Relaxed structures: R-3m Ba3V2O8(01-12) on I-42d CuInSe2(110)

2 cells of Ba3V2O8(01-12) on 2 of CuInSe2(110), with [01-1-1] along [1-10]; the film is strained by +4.5% and +1.0% in the plane and −1.8% along its normal. The learned potential PET-MAD placed the film on the substrate, for up to three pairs of terminations. DFT then relaxed up to 6 Å on each side of the interface, with the rest of the substrate held and the rest of the film rigid, and the same atoms of each slab alone.

The interface (24 Ba, 22 Cu, 22 In, 64 O, 44 Se and 16 V atoms), relaxed in r2SCAN+rVV10:
192
Lattice="4.7131 6.689 0 -9.4933 6.689 0 0 0 53.76" pbc="T T F"
Se -6.941 7.616 6.957
Se 0.162 7.616 6.957
Se -2.388 4.078 7.124
Se -4.778 10.767 7.124
In -9.012 6.515 7.828
In -1.908 6.515 7.828
Cu -6.826 9.763 7.845
Cu 0.277 9.763 7.845
Cu -6.184 6.815 9.066
Cu 0.919 6.815 9.066
Se -5.91 4.343 9.169
Se 1.193 4.343 9.169
In -1.187 3.265 9.27
In -3.577 9.954 9.27
Se -3.761 7.378 9.401
Se 3.342 7.378 9.401
Se -7.209 7.451 11.169
Se -0.106 7.451 11.169
In -4.744 3.377 11.293
In 2.359 3.377 11.293
Cu -2.399 6.683 11.276
Cu 4.705 6.683 11.276
Se -2.302 4.273 11.427
Se -4.692 10.962 11.427
Se -1.115 0.937 13.217
Se -3.506 7.626 13.217
Cu -1.195 3.345 13.341
In -5.942 6.689 13.341
In 1.161 6.689 13.341
Cu -3.585 10.034 13.341
Se 1.099 4.08 13.465
Se -1.291 10.769 13.465
Se -2.453 4.08 15.263
Se -4.843 10.769 15.263
In 0 0 15.387
Cu -4.747 3.344 15.387
Cu 2.357 3.344 15.387
In -2.39 6.689 15.387
Se -7.057 7.626 15.51
Se 0.046 7.626 15.51
Se -5.862 4.282 17.309
Se 1.241 4.282 17.309
In -1.195 3.345 17.432
Cu -5.942 6.689 17.432
Cu 1.161 6.689 17.432
In -3.585 10.034 17.432
Se -3.648 7.424 17.556
Se 3.455 7.424 17.556
Se -7.199 7.424 19.355
Se -0.096 7.424 19.355
Cu 0 0 19.478
In -4.747 3.344 19.478
In 2.357 3.344 19.478
Cu -2.39 6.689 19.478
Se -2.31 4.282 19.602
Se -4.701 10.971 19.602
Se -1.115 0.937 21.4
Se -3.506 7.626 21.4
Cu -1.195 3.345 21.524
In -5.942 6.689 21.524
In 1.161 6.689 21.524
Cu -3.585 10.034 21.524
Se 1.099 4.08 21.647
Se -1.291 10.769 21.647
Se -2.52 4.11 23.367
Se -4.845 10.761 23.43
Cu 2.354 3.382 23.582
In -2.381 6.725 23.594
In 4.698 6.671 23.589
Cu -0.076 10.006 23.587
Se 0.071 7.618 23.708
Se -7.085 7.66 23.663
In -1.185 3.232 25.395
Se 1.171 4.382 25.444
Se -5.876 4.308 25.494
Cu -5.976 6.7 25.542
In -3.606 10.111 25.633
Cu 1.161 6.827 25.72
Se -3.697 7.483 25.732
Se 3.514 7.373 25.83
In -7.17 9.741 27.305
Cu -2.26 6.59 27.392
Se -2.258 4.15 27.525
Se -7.004 7.208 27.624
Se -0.073 7.561 27.634
In -4.738 3.412 27.665
Se -4.875 11.061 27.711
Cu -9.369 6.829 27.849
O 1.375 3.283 29.206
O -3.16 6.444 29.343
O -5.006 4.269 29.601
O -0.176 0.928 29.712
Ba -4.795 8.508 29.7
Ba -0.31 5.301 29.776
V 0.881 2.079 30.379
V -3.878 5.345 30.411
O 1.881 5.693 31.242
O -7.315 8.029 31.242
O -2.655 4.544 31.311
O -0.422 7.433 31.345
Ba 2.171 8.364 31.341
O -2.799 9.136 31.259
O -5.225 10.693 31.253
Ba -2.746 11.879 31.301
O -0.043 2.952 31.531
O -4.815 6.277 31.502
V 3.192 5.024 32.114
V -1.542 8.421 32.189
O 4.083 6.324 32.795
O -0.704 9.654 33.018
Ba -0.216 5.262 33.234
Ba -4.987 8.616 33.209
O 2.496 4.044 33.347
O -2.302 7.382 33.333
O -1.957 2.836 33.718
O -6.739 6.196 33.703
Ba 0.791 1.649 33.874
Ba -3.962 4.989 33.885
O 1.212 7.225 34.223
O -3.579 10.595 34.236
V 2.067 8.519 34.927
V -2.68 11.863 34.927
O 0.531 3.993 35.579
O -1.73 5.559 35.584
O -4.216 7.337 35.579
O -6.476 8.903 35.584
Ba 3.161 5.05 35.76
Ba -1.586 8.394 35.76
O -1.405 1.196 35.933
O -3.67 2.752 35.947
O -6.152 4.541 35.933
O -8.417 6.096 35.947
V -0.491 4.924 36.593
V -5.237 8.268 36.593
O 0.42 6.172 37.335
O -4.327 9.516 37.335
Ba 0.844 1.748 37.596
Ba -3.902 5.092 37.596
O -1.229 3.917 37.773
O -5.976 7.262 37.773
O 3.904 6.056 38.178
O -0.843 9.4 38.178
Ba 1.836 8.218 38.355
Ba -2.91 11.562 38.355
O 2.267 3.791 38.614
O -2.48 7.136 38.614
V 3.17 5.044 39.357
V -1.577 8.389 39.357
O -0.626 2.084 40.014
O -3.113 3.862 40.009
O -5.373 5.429 40.014
O -7.859 7.207 40.009
Ba -0.483 4.92 40.19
Ba -5.229 8.264 40.19
O 2.146 5.966 40.378
O -0.335 7.755 40.363
O -2.601 9.311 40.378
O -5.082 11.1 40.363
V 0.613 1.449 41.023
V -4.134 4.794 41.023
O 1.489 2.705 41.761
O -3.258 6.049 41.761
Ba 1.893 8.29 42.091
Ba -2.854 11.634 42.091
O -0.092 0.436 42.218
O -4.838 3.78 42.218
O 0.199 5.885 42.642
O -4.548 9.229 42.642
Ba 2.921 4.711 42.738
Ba -1.826 8.056 42.738
O -1.385 3.65 43.097
O -6.131 6.994 43.097
V -0.497 4.897 43.866
V -5.244 8.242 43.866
Ba 0.635 1.456 44.524
Ba -4.111 4.8 44.524
O 0.353 8.612 44.529
O -4.394 11.957 44.529
O 2.71 6.93 44.554
O -2.036 10.274 44.554
O 0.819 4.214 44.743
O -1.58 5.912 44.745
O -3.928 7.559 44.743
O -6.327 9.257 44.745
V 1.67 7.98 45.512
V -3.077 11.325 45.512
O -2.127 2.587 46.005
O -6.874 5.932 46.005
Ba 3.012 4.798 46.189
Ba -1.734 8.143 46.189
O 0.991 7.094 46.785
O -3.755 10.438 46.785

The strained slab of R-3m Ba3V2O8(01-12) alone (24 Ba, 64 O and 16 V atoms), relaxed in r2SCAN+rVV10:
104
Lattice="4.7131 6.689 0 -9.4933 6.689 0 0 0 30.72" pbc="T T F"
O -2.811 5.987 6.54
O -7.558 9.331 6.54
Ba -0.307 5.154 7.129
Ba -5.054 8.498 7.129
O -4.184 3.677 7.299
O -8.931 7.022 7.299
V 1.129 1.832 7.786
V -3.618 5.176 7.786
O -0.115 2.843 8.521
O -4.862 6.187 8.521
O 1.839 5.772 8.591
O -0.555 7.363 8.624
O -2.907 9.116 8.591
O -5.302 10.707 8.624
Ba 1.9 8.594 8.825
Ba -2.846 11.939 8.825
O -2.398 4.779 8.974
O -7.144 8.123 8.973
V 3.136 5.068 9.487
V -1.61 8.413 9.487
O 4.088 6.28 10.239
O -0.659 9.624 10.239
Ba -0.251 5.305 10.617
Ba -4.997 8.65 10.617
O 2.404 4.112 10.717
O -2.342 7.456 10.717
O -1.926 2.861 11.14
O -6.673 6.206 11.14
Ba 0.753 1.705 11.243
Ba -3.993 5.049 11.243
O 1.185 7.29 11.593
O -3.562 10.634 11.593
V 2.063 8.545 12.33
V -2.683 11.889 12.33
O 0.528 4.019 12.982
O -1.733 5.585 12.987
O -4.219 7.363 12.982
O -6.48 8.93 12.987
Ba 3.158 5.076 13.163
Ba -1.589 8.421 13.163
O -1.408 1.222 13.336
O -6.155 4.567 13.336
O -3.674 2.778 13.351
O -8.42 6.122 13.351
V -0.494 4.95 13.996
V -5.24 8.294 13.996
O 0.417 6.198 14.738
O -4.33 9.543 14.738
Ba 0.841 1.774 14.999
Ba -3.906 5.119 14.999
O -1.232 3.943 15.176
O -5.979 7.288 15.176
O 3.901 6.082 15.581
O -0.846 9.427 15.581
Ba 1.833 8.244 15.759
Ba -2.914 11.588 15.759
O 2.264 3.818 16.018
O -2.483 7.162 16.018
V 3.167 5.07 16.76
V -1.58 8.415 16.76
O -0.63 2.111 17.417
O -3.116 3.889 17.412
O -5.376 5.455 17.417
O -7.862 7.233 17.412
Ba -0.486 4.946 17.593
Ba -5.232 8.291 17.593
O 2.143 5.992 17.781
O -0.338 7.781 17.766
O -2.604 9.337 17.781
O -5.085 11.126 17.766
V 0.61 1.475 18.426
V -4.137 4.82 18.426
O 1.486 2.731 19.164
O -3.261 6.076 19.164
Ba 1.89 8.316 19.494
Ba -2.857 11.66 19.494
O -0.095 0.462 19.622
O -4.841 3.807 19.622
O 0.195 5.911 20.045
O -4.551 9.256 20.045
Ba 2.918 4.738 20.141
Ba -1.829 8.082 20.141
O -1.388 3.676 20.5
O -6.135 7.021 20.5
V -0.501 4.923 21.269
V -5.247 8.268 21.269
Ba 0.632 1.482 21.927
Ba -4.114 4.827 21.927
O 0.35 8.638 21.932
O -4.397 11.983 21.932
O 2.707 6.956 21.957
O -2.04 10.301 21.957
O 0.816 4.24 22.146
O -1.583 5.939 22.148
O -3.931 7.585 22.146
O -6.33 9.283 22.148
V 1.667 8.006 22.915
V -3.08 11.351 22.915
O -2.13 2.614 23.408
O -6.877 5.958 23.408
Ba 3.009 4.824 23.592
Ba -1.737 8.169 23.592
O 0.988 7.12 24.188
O -3.758 10.465 24.188
